Relaxed structures from a DFT study of Ga on Si's site at the Si core of the basal 30° Shockley partial in SiC (P63mc)

They can include metastable forms and reference structures, such as a clean host or a free molecule. Learned potentials proposed many of the starting structures, and made any amorphous part.

The defect in the dipole's cell (C448GaSi447, charge +1), relaxed in r2SCAN:
896
Lattice="19.1785 -20.1684 -0.681 18.2296 20.1684 0.7312 0 0 12.3107" pbc="T T T"
C 20.699 -0.314 0.025
Si 11.869 0.265 0.05
Si 17.146 0.311 0.039
Si 20.811 -2.203 0.144
C 15.397 -0.33 0.093
C 17.27 -17.957 0.179
Si 20.837 -17.333 0.188
C 20.888 -15.442 0.244
C 20.895 -5.356 0.248
Si 19.103 -4.731 0.234
C 19.049 -2.836 0.166
C 24.425 -2.816 0.203
Si 15.491 -2.219 0.198
Si 26.201 -2.154 0.232
C 15.553 -15.433 0.276
Si 19.115 -14.808 0.254
C 19.141 -12.914 0.287
C 24.502 -12.928 0.312
Si 15.587 -12.285 0.321
Si 20.926 -12.291 0.289
C 15.593 -10.402 0.324
C 20.932 -10.399 0.302
Si 17.37 -9.771 0.301
Si 22.713 -9.767 0.324
C 17.362 -7.879 0.286
C 22.705 -7.865 0.319
Si 15.583 -7.26 0.3
Si 20.917 -7.248 0.287
C 15.563 -5.375 0.274
Si 13.782 -4.755 0.314
Si 24.466 -4.709 0.287
C 13.743 -2.862 0.278
Si 10.25 -2.318 0.338
C 13.807 -12.901 0.361
C 10.257 -10.387 0.427
C 26.288 -10.406 0.384
Si 12.037 -9.771 0.375
Si 28.071 -9.773 0.449
C 12.033 -7.891 0.357
Si 10.253 -7.283 0.418
Si 26.283 -7.221 0.393
C 10.249 -5.413 0.422
C 26.277 -5.309 0.363
C 28.066 -7.859 0.473
Si 8.479 -4.784 0.496
Si 29.89 -4.705 0.54
C 8.486 -2.906 0.535
C 31.669 -5.35 0.588
C 29.927 -2.802 0.598
Si 4.998 -2.221 0.648
Si 8.667 0.247 0.591
C 3.219 -2.845 0.661
Si 31.743 -2.193 0.678
C 5.073 -0.328 0.746
C 31.853 -0.295 0.826
Si 3.325 0.312 0.772
Si 35.423 0.322 0.821
Si 30.112 0.36 0.879
C 3.425 2.202 0.869
Si 7.051 2.786 0.936
Si 33.744 2.849 0.947
C 8.848 2.114 0.989
C 30.201 2.247 1.011
C 7.09 4.684 0.994
Si 5.304 5.337 0.961
Si 7.112 7.857 1.039
Si 28.477 2.961 1.15
Si 10.699 5.295 1.122
Si 32.022 5.38 1.062
C 10.691 7.21 1.123
C 28.487 4.823 1.172
Si 26.708 5.428 1.249
C 26.708 7.302 1.237
Si 12.473 7.851 1.206
Si 28.487 7.911 1.173
C 12.465 9.752 1.214
Si 24.925 10.403 1.23
C 24.928 12.282 1.224
Si 12.472 12.92 1.243
C 24.987 2.259 1.332
C 12.498 4.683 1.26
C 23.178 4.757 1.332
Si 16.077 5.349 1.331
C 16.053 7.246 1.285
C 21.382 7.267 1.314
Si 17.827 7.877 1.307
Si 23.15 7.903 1.289
C 17.818 9.766 1.293
C 23.148 9.78 1.268
Si 14.248 10.388 1.26
Si 19.596 10.4 1.294
C 14.252 12.291 1.278
C 19.603 12.293 1.299
Si 17.827 12.915 1.306
Si 23.158 12.91 1.27
C 17.851 14.805 1.334
C 23.173 14.792 1.299
Si 16.081 15.437 1.33
Si 21.41 15.431 1.334
C 14.342 2.189 1.428
C 19.707 2.215 1.441
Si 12.525 2.785 1.357
Si 17.917 2.837 1.436
Si 23.215 2.87 1.386
C 17.866 4.726 1.365
Si 21.4 5.376 1.351
C 16.13 17.334 1.386
Si 17.923 17.963 1.407
C 23.324 -0.298 1.55
Si 25.052 0.36 1.479
C 18.001 19.859 1.483
C 18.059 -0.323 1.586
Si 14.453 0.298 1.606
Si 19.803 0.32 1.551
C 19.931 -17.96 1.712
Si 18.169 -17.328 1.728
C 16.393 -2.847 1.737
C 21.723 -2.827 1.706
Si 18.148 -2.212 1.694
Si 23.489 -2.187 1.702
C 12.664 -0.352 1.698
C 18.216 -15.439 1.786
Si 16.449 -14.803 1.816
Si 21.794 -14.816 1.793
C 21.819 -12.917 1.826
Si 18.253 -12.289 1.831
Si 23.607 -12.296 1.849
C 18.26 -10.402 1.839
Si 20.039 -9.769 1.838
C 14.695 -7.879 1.848
C 20.03 -7.873 1.827
Si 18.247 -7.253 1.819
C 18.225 -5.365 1.785
C 23.577 -5.344 1.826
Si 16.44 -4.739 1.796
Si 21.777 -4.723 1.782
C 27.185 -2.74 1.832
Si 12.829 -2.234 1.81
C 16.471 -12.912 1.85
Si 12.927 -12.268 1.911
C 12.929 -10.394 1.905
C 23.609 -10.398 1.869
Si 14.704 -9.768 1.866
Si 25.393 -9.765 1.914
C 25.387 -7.852 1.922
Si 12.914 -7.264 1.884
Si 23.595 -7.239 1.864
C 12.894 -5.378 1.869
Si 11.114 -4.757 1.945
Si 27.183 -4.669 1.909
Si 9.364 -9.771 1.976
C 9.362 -7.897 1.963
Si 7.589 -7.274 2.023
Si 28.964 -7.231 2.03
C 7.597 -5.4 2.045
C 28.97 -5.324 2.045
C 11.067 -2.832 1.952
Si 5.838 -4.749 2.104
Si 32.583 -4.726 2.149
Si 7.665 -2.259 2.116
Si 29.012 -2.157 2.126
C 5.876 -2.856 2.161
C 32.633 -2.827 2.208
Si 2.348 -2.209 2.21
C 7.826 -0.367 2.195
Si 34.434 -2.202 2.251
C 2.418 -0.314 2.287
C 34.525 -0.306 2.345
Si 0.667 0.319 2.307
Si 6.026 0.287 2.275
C 29.145 -0.257 2.389
Si 32.775 0.333 2.37
C 6.125 2.174 2.442
Si 4.345 2.819 2.425
C 32.848 2.222 2.479
Si 31.101 2.87 2.546
C 4.395 4.712 2.484
Si 9.781 2.726 2.62
C 9.792 4.644 2.625
C 31.127 4.755 2.606
Si 8.001 5.307 2.558
C 8.008 7.22 2.583
C 27.589 2.378 2.699
Si 29.377 5.434 2.687
C 29.379 7.305 2.702
Si 9.793 7.847 2.652
C 9.787 9.753 2.678
Si 11.569 10.389 2.743
Si 25.832 2.935 2.833
C 25.82 4.801 2.808
Si 13.396 5.328 2.801
C 13.376 7.23 2.76
C 24.041 7.287 2.826
Si 15.154 7.865 2.812
Si 25.815 7.91 2.781
C 15.144 9.759 2.806
C 20.486 9.771 2.832
C 25.815 9.78 2.761
Si 16.925 10.394 2.829
Si 22.261 10.405 2.812
C 11.568 12.299 2.768
C 16.931 12.291 2.84
C 22.267 12.292 2.812
Si 15.153 12.913 2.826
Si 20.495 12.916 2.838
C 11.608 2.135 2.899
C 22.357 2.229 2.95
C 15.192 4.713 2.871
C 20.527 4.736 2.903
Si 18.744 5.362 2.896
Si 24.048 5.406 2.853
C 18.721 7.255 2.853
Si 20.492 7.886 2.85
C 15.178 14.807 2.854
C 20.516 14.802 2.867
Si 18.749 15.436 2.882
C 18.793 17.33 2.937
C 25.939 -0.285 3.01
C 17.039 2.205 2.984
Si 15.239 2.824 2.956
Si 20.574 2.849 2.966
C 15.406 -0.335 3.139
C 20.698 -0.314 3.114
Si 17.15 0.31 3.099
Si 22.439 0.335 3.07
Si 27.58 0.559 3.056
C 19.049 -2.835 3.248
Si 20.811 -2.203 3.226
C 17.271 -17.957 3.257
Si 20.838 -17.333 3.264
C 20.888 -15.443 3.321
Si 19.116 -14.809 3.33
C 15.563 -5.375 3.35
C 20.894 -5.356 3.328
Si 19.102 -4.731 3.314
C 13.743 -2.867 3.336
C 24.427 -2.804 3.276
Si 15.492 -2.223 3.264
Si 26.201 -2.145 3.291
Si 11.793 0.255 3.298
C 15.554 -15.433 3.354
C 13.807 -12.901 3.439
C 19.141 -12.914 3.364
C 24.5 -12.925 3.39
Si 15.587 -12.285 3.397
Si 20.926 -12.291 3.366
C 15.593 -10.402 3.399
C 20.932 -10.399 3.38
Si 17.37 -9.771 3.379
Si 22.713 -9.767 3.402
C 12.033 -7.891 3.434
C 17.362 -7.879 3.363
C 22.705 -7.865 3.399
Si 15.583 -7.26 3.378
Si 20.917 -7.247 3.366
C 26.277 -5.304 3.441
Si 13.783 -4.757 3.386
Si 24.469 -4.704 3.363
C 10.257 -10.388 3.507
C 26.288 -10.406 3.462
Si 12.037 -9.771 3.451
Si 28.07 -9.773 3.527
Si 10.253 -7.284 3.486
Si 26.283 -7.219 3.471
C 10.248 -5.415 3.493
C 28.066 -7.858 3.551
Si 8.476 -4.789 3.585
Si 29.893 -4.703 3.61
C 8.474 -2.917 3.646
Si 10.229 -2.316 3.599
C 31.671 -5.35 3.665
C 3.219 -2.844 3.732
C 29.935 -2.799 3.662
Si 5 -2.221 3.716
Si 31.753 -2.194 3.749
C 5.082 -0.327 3.789
Si 3.329 0.312 3.829
Si 8.594 0.262 3.841
C 31.877 -0.296 3.887
Si 35.424 0.322 3.9
Si 30.146 0.352 3.95
C 3.428 2.201 3.943
Si 7.037 2.802 4.021
Si 33.745 2.849 4.023
Si 5.3 5.341 4.04
C 8.812 2.138 4.085
C 30.204 2.246 4.086
C 7.082 4.694 4.073
Si 32.022 5.38 4.138
Si 7.112 7.857 4.117
C 10.219 -0.506 4.161
Si 28.486 2.981 4.212
C 28.492 4.832 4.24
Si 10.7 5.295 4.196
C 10.691 7.21 4.199
C 12.504 4.688 4.331
Si 26.71 5.427 4.323
C 26.709 7.301 4.314
Si 12.473 7.85 4.283
Si 28.488 7.911 4.252
C 12.465 9.752 4.292
C 23.15 9.778 4.346
Si 14.249 10.388 4.338
Si 24.926 10.403 4.307
C 24.929 12.283 4.301
Si 12.472 12.92 4.32
Si 23.158 12.911 4.346
C 25.001 2.255 4.412
Si 12.537 2.795 4.428
C 17.865 4.725 4.443
C 23.183 4.754 4.41
Si 16.075 5.348 4.41
Si 21.403 5.375 4.428
C 16.052 7.245 4.363
C 21.385 7.266 4.392
Si 17.827 7.876 4.385
Si 23.153 7.9 4.367
C 17.818 9.765 4.371
Si 19.596 10.4 4.371
C 14.252 12.291 4.356
C 19.603 12.293 4.377
Si 17.827 12.915 4.384
C 17.852 14.805 4.412
C 23.174 14.793 4.372
Si 16.081 15.437 4.408
Si 21.41 15.432 4.409
Si 25.072 0.36 4.548
C 14.358 2.191 4.5
C 19.705 2.215 4.521
Si 17.914 2.835 4.515
Si 23.221 2.869 4.465
C 16.131 17.334 4.465
Si 17.923 17.963 4.486
C 23.349 -0.299 4.634
Si 19.798 0.32 4.633
C 18.002 19.859 4.565
C 18.044 -0.321 4.668
Si 14.537 0.297 4.668
C 19.935 -17.961 4.789
Si 18.172 -17.329 4.806
C 16.384 -2.842 4.817
C 21.731 -2.824 4.784
Si 18.143 -2.21 4.773
Si 23.499 -2.187 4.782
C 12.848 -0.367 4.755
C 18.217 -15.44 4.863
Si 16.45 -14.803 4.893
Si 21.79 -14.812 4.871
C 16.471 -12.911 4.928
C 21.817 -12.915 4.904
Si 18.254 -12.289 4.909
Si 23.606 -12.296 4.927
C 18.26 -10.401 4.917
C 23.61 -10.398 4.948
Si 14.708 -9.775 4.944
Si 20.039 -9.769 4.916
C 14.706 -7.893 4.926
C 20.029 -7.872 4.906
Si 18.246 -7.253 4.897
Si 23.596 -7.235 4.942
C 12.928 -5.418 4.946
C 18.222 -5.364 4.864
C 23.581 -5.337 4.904
Si 16.436 -4.737 4.875
Si 21.78 -4.721 4.86
C 27.205 -2.721 4.903
Si 12.874 -2.261 4.884
Si 12.926 -12.27 4.989
C 12.929 -10.395 4.983
Si 25.393 -9.765 4.991
C 9.365 -7.889 5.041
C 25.387 -7.851 4.999
Si 12.93 -7.284 4.962
Si 11.154 -4.836 5.019
Si 27.19 -4.662 4.983
C 11.168 -3.008 5.021
Si 9.365 -9.767 5.054
Si 7.588 -7.276 5.102
Si 28.965 -7.23 5.106
C 7.59 -5.404 5.125
C 28.974 -5.32 5.12
Si 5.828 -4.755 5.182
Si 32.582 -4.726 5.226
C 5.843 -2.869 5.24
Si 7.602 -2.251 5.198
Si 29.052 -2.166 5.202
C 32.632 -2.826 5.286
Si 2.355 -2.209 5.288
Si 34.434 -2.203 5.33
C 7.614 -0.358 5.295
C 2.438 -0.314 5.363
C 34.524 -0.307 5.425
Si 0.678 0.317 5.383
Si 5.929 0.303 5.366
Si 27.649 0.554 5.432
C 29.285 -0.293 5.496
Si 32.775 0.331 5.451
C 6.101 2.188 5.522
Si 4.334 2.831 5.505
C 32.85 2.22 5.556
Si 31.106 2.87 5.622
C 4.388 4.72 5.562
Si 8.003 5.308 5.635
Si 9.8 2.739 5.687
C 9.797 4.652 5.702
C 31.128 4.754 5.684
C 8.009 7.22 5.661
Si 9.793 7.846 5.729
C 27.628 2.373 5.784
Si 29.376 5.425 5.767
C 13.374 7.228 5.839
C 29.378 7.297 5.782
C 9.787 9.753 5.755
C 25.816 9.78 5.839
Si 11.57 10.389 5.821
C 11.569 12.299 5.845
C 10.244 -0.515 5.9
Si 25.856 2.928 5.911
C 25.83 4.794 5.884
Si 13.393 5.325 5.882
Si 24.054 5.401 5.93
C 18.722 7.255 5.931
C 24.045 7.283 5.904
Si 15.154 7.864 5.889
Si 20.493 7.886 5.928
Si 25.818 7.908 5.859
C 15.143 9.758 5.883
C 20.486 9.771 5.909
Si 16.925 10.393 5.906
Si 22.262 10.405 5.889
C 16.931 12.291 5.918
C 22.268 12.293 5.889
Si 15.153 12.913 5.904
Si 20.495 12.916 5.916
C 15.177 14.807 5.932
C 20.518 14.803 5.945
C 11.638 2.154 5.958
C 22.362 2.23 6.026
Si 15.235 2.823 6.036
Si 20.576 2.849 6.043
C 15.19 4.712 5.952
C 20.53 4.736 5.979
Si 18.745 5.361 5.973
Si 18.75 15.436 5.96
C 18.798 17.331 6.015
C 26.076 -0.244 6.121
Si 22.457 0.338 6.15
C 17.036 2.206 6.066
C 15.397 -0.33 6.249
C 20.713 -0.312 6.192
Si 11.868 0.265 6.205
Si 17.146 0.312 6.197
C 17.272 -17.957 6.334
Si 20.836 -17.333 6.344
C 19.054 -2.834 6.323
Si 20.817 -2.201 6.303
C 15.555 -15.433 6.431
C 20.887 -15.443 6.399
Si 19.115 -14.809 6.409
C 19.141 -12.914 6.442
Si 20.926 -12.291 6.444
C 17.362 -7.879 6.442
Si 20.917 -7.246 6.443
C 15.562 -5.375 6.43
C 20.897 -5.354 6.406
Si 19.104 -4.73 6.391
Si 24.478 -4.695 6.439
C 13.742 -2.862 6.434
C 24.452 -2.788 6.352
Si 15.491 -2.219 6.354
Si 26.238 -2.132 6.374
C 13.808 -12.901 6.516
C 24.502 -12.928 6.467
Si 15.588 -12.285 6.476
C 15.593 -10.403 6.479
C 20.932 -10.399 6.458
C 26.288 -10.406 6.539
Si 12.037 -9.771 6.531
Si 17.37 -9.771 6.457
Si 22.714 -9.765 6.48
C 12.033 -7.891 6.512
C 22.705 -7.863 6.476
Si 15.582 -7.26 6.456
Si 26.285 -7.218 6.547
C 26.283 -5.302 6.515
Si 13.781 -4.755 6.469
Si 10.249 -2.318 6.493
C 10.257 -10.389 6.583
Si 28.071 -9.773 6.604
C 28.067 -7.858 6.628
Si 10.253 -7.283 6.574
C 10.249 -5.413 6.578
C 31.673 -5.353 6.743
Si 8.479 -4.784 6.651
Si 29.895 -4.711 6.69
C 8.486 -2.906 6.69
C 29.94 -2.811 6.747
Si 8.667 0.248 6.746
C 3.219 -2.844 6.816
Si 4.998 -2.221 6.803
Si 31.757 -2.194 6.832
C 5.073 -0.328 6.901
Si 3.325 0.312 6.927
C 31.882 -0.297 6.981
Si 35.428 0.321 6.977
Si 30.152 0.359 7.019
C 3.425 2.202 7.024
C 8.848 2.114 7.144
Si 7.051 2.786 7.091
Si 33.747 2.849 7.101
C 7.09 4.684 7.149
Si 5.304 5.336 7.117
C 30.222 2.242 7.169
Si 32.024 5.38 7.216
Si 7.112 7.857 7.195
Si 28.506 2.947 7.287
C 28.49 4.805 7.325
Si 10.698 5.295 7.277
C 10.69 7.21 7.278
Si 28.488 7.91 7.33
C 12.498 4.683 7.415
Si 26.713 5.419 7.403
C 16.053 7.246 7.44
C 26.711 7.294 7.392
Si 12.473 7.851 7.361
Si 23.154 7.899 7.444
C 12.465 9.752 7.369
C 17.818 9.765 7.448
C 23.15 9.777 7.423
Si 14.249 10.388 7.415
Si 19.596 10.4 7.449
Si 24.926 10.402 7.385
C 14.253 12.29 7.433
C 24.928 12.282 7.379
Si 12.473 12.918 7.398
Si 23.158 12.91 7.425
C 25.006 2.269 7.487
Si 12.524 2.785 7.512
Si 23.22 2.872 7.542
C 17.866 4.726 7.52
C 23.185 4.755 7.487
Si 16.077 5.349 7.487
Si 21.403 5.376 7.506
C 21.385 7.265 7.469
Si 17.828 7.876 7.462
C 19.603 12.293 7.454
Si 17.827 12.914 7.461
C 17.852 14.805 7.489
C 23.173 14.792 7.455
Si 16.082 15.436 7.486
Si 21.41 15.431 7.489
C 16.132 17.333 7.542
Si 25.121 0.393 7.611
C 14.341 2.189 7.583
C 19.708 2.216 7.596
Si 17.917 2.838 7.591
Si 17.924 17.963 7.563
C 18.005 19.858 7.639
C 18.062 -0.321 7.742
C 23.394 -0.291 7.711
Si 19.807 0.321 7.708
Si 18.15 -2.21 7.85
Si 14.452 0.298 7.761
C 19.931 -17.96 7.868
Si 18.17 -17.328 7.885
C 18.216 -15.44 7.942
Si 21.794 -14.816 7.948
C 18.225 -5.365 7.94
Si 21.784 -4.718 7.937
C 16.395 -2.846 7.893
C 21.742 -2.818 7.861
Si 23.515 -2.183 7.859
C 12.663 -0.352 7.853
Si 16.45 -14.803 7.972
C 16.472 -12.912 8.006
C 21.819 -12.917 7.981
Si 18.254 -12.289 7.987
Si 23.607 -12.296 8.004
C 18.26 -10.402 7.994
C 23.61 -10.398 8.024
Si 14.703 -9.769 8.021
Si 20.039 -9.769 7.994
C 14.694 -7.88 8.003
C 20.03 -7.873 7.983
Si 12.913 -7.264 8.04
Si 18.247 -7.253 7.974
Si 23.598 -7.233 8.018
C 12.894 -5.379 8.024
C 23.585 -5.333 7.979
Si 16.441 -4.739 7.952
C 27.2 -2.734 7.988
Si 12.828 -2.234 7.965
Si 12.927 -12.271 8.066
C 12.928 -10.396 8.061
Si 9.364 -9.771 8.131
Si 25.394 -9.764 8.069
C 9.362 -7.898 8.118
C 25.388 -7.85 8.076
Si 11.113 -4.757 8.1
Si 27.188 -4.672 8.063
C 11.067 -2.832 8.107
Si 7.589 -7.274 8.178
Si 28.965 -7.233 8.185
C 7.597 -5.4 8.2
C 28.973 -5.326 8.198
Si 5.838 -4.749 8.259
Si 32.584 -4.728 8.305
C 5.875 -2.856 8.316
Si 7.665 -2.259 8.272
Si 29.031 -2.184 8.27
C 7.826 -0.367 8.35
C 32.636 -2.829 8.366
Si 2.348 -2.209 8.366
Si 34.437 -2.203 8.408
C 2.419 -0.314 8.443
Si 6.026 0.287 8.43
C 29.184 -0.279 8.506
C 34.533 -0.307 8.503
Si 0.667 0.318 8.463
Si 32.787 0.333 8.525
C 6.125 2.174 8.597
C 32.855 2.222 8.636
Si 4.345 2.819 8.581
C 4.395 4.712 8.639
Si 31.113 2.874 8.704
Si 8.001 5.307 8.713
C 8.008 7.22 8.739
Si 27.627 0.54 8.841
Si 9.781 2.726 8.775
C 9.792 4.645 8.78
C 31.13 4.755 8.761
Si 29.377 5.426 8.842
Si 9.793 7.846 8.807
C 9.787 9.753 8.833
C 27.606 2.337 8.857
C 13.376 7.23 8.916
C 29.378 7.298 8.857
Si 25.817 7.907 8.936
C 25.815 9.778 8.916
Si 11.57 10.388 8.899
C 11.569 12.298 8.923
Si 25.83 2.928 9.005
C 15.192 4.713 9.026
C 25.829 4.79 8.966
Si 13.395 5.328 8.956
Si 24.05 5.401 9.011
C 18.722 7.255 9.008
C 24.044 7.283 8.982
Si 15.154 7.865 8.967
Si 20.493 7.886 9.005
C 15.144 9.758 8.961
C 20.486 9.771 8.986
Si 16.925 10.394 8.984
Si 22.261 10.404 8.966
C 16.932 12.291 8.995
C 22.267 12.291 8.966
Si 15.153 12.913 8.982
Si 20.495 12.915 8.993
C 15.178 14.806 9.01
C 20.516 14.802 9.022
Si 18.749 15.435 9.038
C 11.608 2.135 9.054
C 17.038 2.206 9.139
C 22.362 2.231 9.102
Si 15.239 2.824 9.111
Si 20.576 2.849 9.12
C 20.529 4.736 9.057
Si 18.744 5.362 9.051
C 18.793 17.33 9.093
C 26.066 -0.261 9.247
Si 22.46 0.338 9.224
C 15.404 -0.334 9.293
C 20.714 -0.311 9.262
Si 17.149 0.311 9.253
C 17.272 -17.957 9.415
Si 20.838 -17.333 9.42
C 19.054 -2.833 9.401
C 24.451 -2.792 9.436
Si 15.491 -2.222 9.418
Si 20.818 -2.2 9.379
C 15.554 -15.433 9.511
C 20.889 -15.443 9.476
Si 19.116 -14.809 9.486
C 19.142 -12.914 9.52
C 24.5 -12.925 9.545
Si 20.927 -12.291 9.521
C 20.932 -10.399 9.535
Si 17.37 -9.771 9.534
C 17.362 -7.879 9.518
Si 15.583 -7.26 9.533
Si 20.918 -7.246 9.52
C 15.563 -5.376 9.504
C 20.897 -5.354 9.481
Si 13.783 -4.757 9.541
Si 19.104 -4.729 9.468
Si 24.477 -4.7 9.519
C 13.743 -2.867 9.491
Si 26.239 -2.162 9.474
Si 11.792 0.255 9.453
C 13.807 -12.902 9.594
Si 15.587 -12.285 9.553
C 15.593 -10.403 9.554
C 26.288 -10.406 9.617
Si 12.037 -9.772 9.607
Si 22.714 -9.766 9.556
C 12.033 -7.892 9.59
C 22.705 -7.864 9.552
Si 10.253 -7.285 9.642
Si 26.284 -7.22 9.626
C 10.248 -5.415 9.648
C 26.282 -5.305 9.595
C 10.257 -10.389 9.661
Si 28.071 -9.773 9.682
C 28.067 -7.859 9.707
Si 8.476 -4.789 9.74
C 31.671 -5.352 9.821
Si 29.893 -4.71 9.766
C 8.474 -2.917 9.801
C 29.934 -2.807 9.814
Si 10.229 -2.316 9.754
C 3.219 -2.844 9.888
Si 5 -2.221 9.872
Si 31.75 -2.196 9.903
C 5.082 -0.327 9.944
C 31.869 -0.295 10.032
Si 3.33 0.311 9.984
Si 8.594 0.262 9.996
Si 35.424 0.321 10.059
Si 30.145 0.37 10.11
C 3.428 2.201 10.098
C 8.812 2.138 10.24
C 30.21 2.251 10.241
Si 7.037 2.802 10.176
Si 33.747 2.849 10.182
C 7.082 4.694 10.229
Si 5.3 5.341 10.195
C 10.219 -0.506 10.317
Si 32.023 5.38 10.296
Si 7.112 7.857 10.272
Si 28.494 2.959 10.396
C 28.486 4.815 10.388
Si 10.7 5.295 10.352
C 10.691 7.21 10.354
Si 12.473 7.85 10.438
Si 28.487 7.91 10.406
C 12.465 9.752 10.447
C 12.504 4.688 10.486
Si 26.708 5.425 10.484
C 16.052 7.245 10.518
C 21.384 7.266 10.547
C 26.709 7.299 10.469
Si 17.827 7.876 10.54
Si 23.152 7.901 10.522
C 17.818 9.765 10.526
C 23.149 9.779 10.5
Si 14.249 10.388 10.493
Si 19.596 10.4 10.526
Si 24.926 10.403 10.462
C 14.253 12.29 10.511
C 19.603 12.293 10.532
C 24.929 12.283 10.456
Si 12.472 12.919 10.476
Si 17.827 12.915 10.539
Si 23.158 12.911 10.5
C 23.174 14.793 10.528
C 24.995 2.26 10.574
Si 12.537 2.795 10.583
Si 23.216 2.872 10.623
C 17.865 4.725 10.598
C 23.181 4.756 10.566
Si 16.075 5.348 10.565
Si 21.401 5.376 10.583
C 17.851 14.805 10.568
Si 16.081 15.436 10.565
Si 21.41 15.432 10.565
C 16.13 17.333 10.623
Si 17.923 17.963 10.643
Si 25.081 0.373 10.746
C 14.358 2.191 10.655
C 19.705 2.215 10.673
Si 17.914 2.835 10.668
C 18.002 19.858 10.722
C 18.044 -0.321 10.818
C 23.358 -0.298 10.779
Si 14.537 0.297 10.823
Si 19.797 0.32 10.781
C 19.935 -17.96 10.945
C 21.733 -2.824 10.937
Si 18.143 -2.21 10.926
Si 23.502 -2.188 10.94
C 12.848 -0.367 10.91
Si 18.172 -17.329 10.962
C 18.217 -15.439 11.019
Si 16.45 -14.803 11.05
Si 21.791 -14.812 11.026
C 18.222 -5.364 11.017
Si 16.436 -4.737 11.029
Si 21.781 -4.722 11.014
C 16.384 -2.843 10.97
Si 12.874 -2.261 11.039
C 16.471 -12.911 11.084
C 21.817 -12.915 11.059
Si 12.925 -12.271 11.144
Si 18.253 -12.289 11.064
Si 23.606 -12.296 11.082
C 12.928 -10.396 11.138
C 18.26 -10.401 11.072
C 23.61 -10.399 11.102
Si 14.708 -9.775 11.099
Si 20.039 -9.769 11.071
Si 25.393 -9.765 11.146
C 14.705 -7.893 11.081
C 20.029 -7.872 11.059
Si 12.93 -7.284 11.117
Si 18.246 -7.253 11.051
Si 23.596 -7.237 11.095
C 12.928 -5.418 11.101
C 23.58 -5.341 11.054
Si 27.187 -4.67 11.146
C 27.198 -2.736 11.075
Si 9.365 -9.767 11.209
C 9.365 -7.889 11.196
C 25.387 -7.852 11.154
Si 11.154 -4.837 11.174
C 11.168 -3.008 11.177
Si 7.588 -7.276 11.257
Si 28.965 -7.231 11.263
C 7.59 -5.404 11.281
C 28.974 -5.321 11.277
Si 5.828 -4.755 11.337
Si 32.58 -4.725 11.382
C 5.843 -2.869 11.396
C 32.626 -2.824 11.443
Si 7.602 -2.251 11.353
Si 2.355 -2.209 11.443
Si 29.043 -2.173 11.353
C 7.615 -0.358 11.45
Si 34.43 -2.203 11.486
C 2.438 -0.314 11.519
Si 0.678 0.318 11.54
Si 5.929 0.303 11.521
C 29.271 -0.313 11.581
C 34.513 -0.306 11.58
Si 32.761 0.332 11.608
C 6.101 2.188 11.678
C 32.846 2.22 11.714
Si 4.334 2.831 11.661
C 4.388 4.72 11.717
Si 9.8 2.739 11.842
Si 31.102 2.871 11.787
C 31.126 4.754 11.839
Si 8.003 5.308 11.79
C 8.008 7.22 11.817
C 27.599 2.44 11.939
C 9.798 4.652 11.857
Si 29.371 5.422 11.923
C 29.376 7.295 11.933
Si 9.793 7.846 11.885
C 9.787 9.753 11.911
Ga 27.606 0.524 12.003
C 25.814 4.81 12.043
Si 13.393 5.325 12.037
C 13.374 7.228 11.995
Si 15.154 7.864 12.045
Si 25.816 7.91 12.014
C 15.143 9.758 12.039
C 25.816 9.782 11.993
Si 11.57 10.389 11.976
Si 22.261 10.406 12.044
C 11.569 12.299 12.001
C 22.268 12.293 12.044
C 10.245 -0.515 12.056
C 11.639 2.154 12.113
Si 25.837 2.946 12.081
C 15.19 4.712 12.107
C 20.527 4.737 12.134
Si 18.744 5.362 12.128
Si 24.045 5.41 12.089
C 18.721 7.256 12.086
C 24.039 7.29 12.06
Si 20.492 7.887 12.083
C 20.486 9.772 12.064
Si 16.925 10.394 12.062
C 16.931 12.291 12.073
Si 15.152 12.914 12.059
Si 20.495 12.916 12.071
C 15.176 14.808 12.088
C 20.518 14.803 12.1
Si 18.75 15.436 12.116
C 17.037 2.206 12.221
C 22.354 2.229 12.179
Si 15.236 2.823 12.191
Si 20.573 2.849 12.197
C 18.798 17.331 12.171
C 25.926 -0.311 12.31
Si 22.441 0.334 12.3
